Relaxed structures: V3Mo4

Biaxial strain was applied to V3Mo4 in the (110) plane. Positive strain is tensile. The atoms and the rest of the lattice relaxed, so that the only stress is the imposed one.

V3Mo4 (I4/mmm), relaxed in PBEsol (Quantum ESPRESSO):
{"group": "I4/mmm", "cell": {"a": 3.053, "c": 21.35}, "sites": [["Mo", "4e", 0, 0, 0.2864], ["Mo", "4e", 0, 0, 0.4288], ["V", "2a", 0, 0, 0], ["V", "4e", 0, 0, 0.1415]]}

V3Mo4 (I4/mmm), -1.5% biaxial strain in the (110) plane, relaxed in r2SCAN (VASP):
{"group": "Fmmm", "cell": {"a": 4.286, "b": 4.43, "c": 21.188}, "sites": [["Mo", "8i", 0, 0, 0.2864], ["Mo", "8i", 0, 0, 0.4289], ["V", "4a", 0, 0, 0], ["V", "8i", 0, 0, 0.1414]]}

V3Mo4 (I4/mmm), -1.5% biaxial strain in the (110) plane, relaxed in PBEsol (Quantum ESPRESSO):
{"group": "Fmmm", "cell": {"a": 4.253, "b": 4.39, "c": 21.03}, "sites": [["Mo", "8i", 0, 0, 0.2865], ["Mo", "8i", 0, 0, 0.4289], ["V", "4a", 0, 0, 0], ["V", "8i", 0, 0, 0.1414]]}

V3Mo4 (I4/mmm), -0.75% biaxial strain in the (110) plane, relaxed in r2SCAN (VASP):
{"group": "Fmmm", "cell": {"a": 4.319, "b": 4.389, "c": 21.349}, "sites": [["Mo", "8i", 0, 0, 0.2863], ["Mo", "8i", 0, 0, 0.4288], ["V", "4a", 0, 0, 0], ["V", "8i", 0, 0, 0.1415]]}

V3Mo4 (I4/mmm), -0.75% biaxial strain in the (110) plane, relaxed in PBEsol (Quantum ESPRESSO):
{"group": "Fmmm", "cell": {"a": 4.285, "b": 4.352, "c": 21.19}, "sites": [["Mo", "8i", 0, 0, 0.2864], ["Mo", "8i", 0, 0, 0.4288], ["V", "4a", 0, 0, 0], ["V", "8i", 0, 0, 0.1414]]}

V3Mo4 (I4/mmm), +0.75% biaxial strain in the (110) plane, relaxed in r2SCAN (VASP):
{"group": "Fmmm", "cell": {"a": 4.317, "b": 4.384, "c": 21.672}, "sites": [["Mo", "8i", 0, 0, 0.2863], ["Mo", "8i", 0, 0, 0.4288], ["V", "4a", 0, 0, 0], ["V", "8i", 0, 0, 0.1415]]}

V3Mo4 (I4/mmm), +0.75% biaxial strain in the (110) plane, relaxed in PBEsol (Quantum ESPRESSO):
{"group": "Fmmm", "cell": {"a": 4.285, "b": 4.35, "c": 21.511}, "sites": [["Mo", "8i", 0, 0, 0.2864], ["Mo", "8i", 0, 0, 0.4288], ["V", "4a", 0, 0, 0], ["V", "8i", 0, 0, 0.1415]]}

V3Mo4 (I4/mmm), +1.5% biaxial strain in the (110) plane, relaxed in r2SCAN (VASP):
{"group": "Fmmm", "cell": {"a": 4.282, "b": 4.417, "c": 21.833}, "sites": [["Mo", "8i", 0, 0, 0.2863], ["Mo", "8i", 0, 0, 0.4288], ["V", "4a", 0, 0, 0], ["V", "8i", 0, 0, 0.1416]]}

V3Mo4 (I4/mmm), +1.5% biaxial strain in the (110) plane, relaxed in PBEsol (Quantum ESPRESSO):
{"group": "Fmmm", "cell": {"a": 4.251, "b": 4.382, "c": 21.671}, "sites": [["Mo", "8i", 0, 0, 0.2864], ["Mo", "8i", 0, 0, 0.4288], ["V", "4a", 0, 0, 0], ["V", "8i", 0, 0, 0.1415]]}

V3Mo4 (I4/mmm), +1.5% biaxial strain in the (110) plane, other dimensions held, relaxed in r2SCAN (VASP):
{"group": "Fmmm", "cell": {"a": 4.352, "b": 4.417, "c": 21.833}, "sites": [["Mo", "8i", 0, 0, 0.2861], ["Mo", "8i", 0, 0, 0.4288], ["V", "4a", 0, 0, 0], ["V", "8i", 0, 0, 0.1416]]}

V3Mo4 (I4/mmm), +1.5% biaxial strain in the (110) plane, other dimensions held, relaxed in PBEsol (Quantum ESPRESSO):
{"group": "Fmmm", "cell": {"a": 4.318, "b": 4.382, "c": 21.671}, "sites": [["Mo", "8i", 0, 0, 0.2862], ["Mo", "8i", 0, 0, 0.4288], ["V", "4a", 0, 0, 0], ["V", "8i", 0, 0, 0.1415]]}
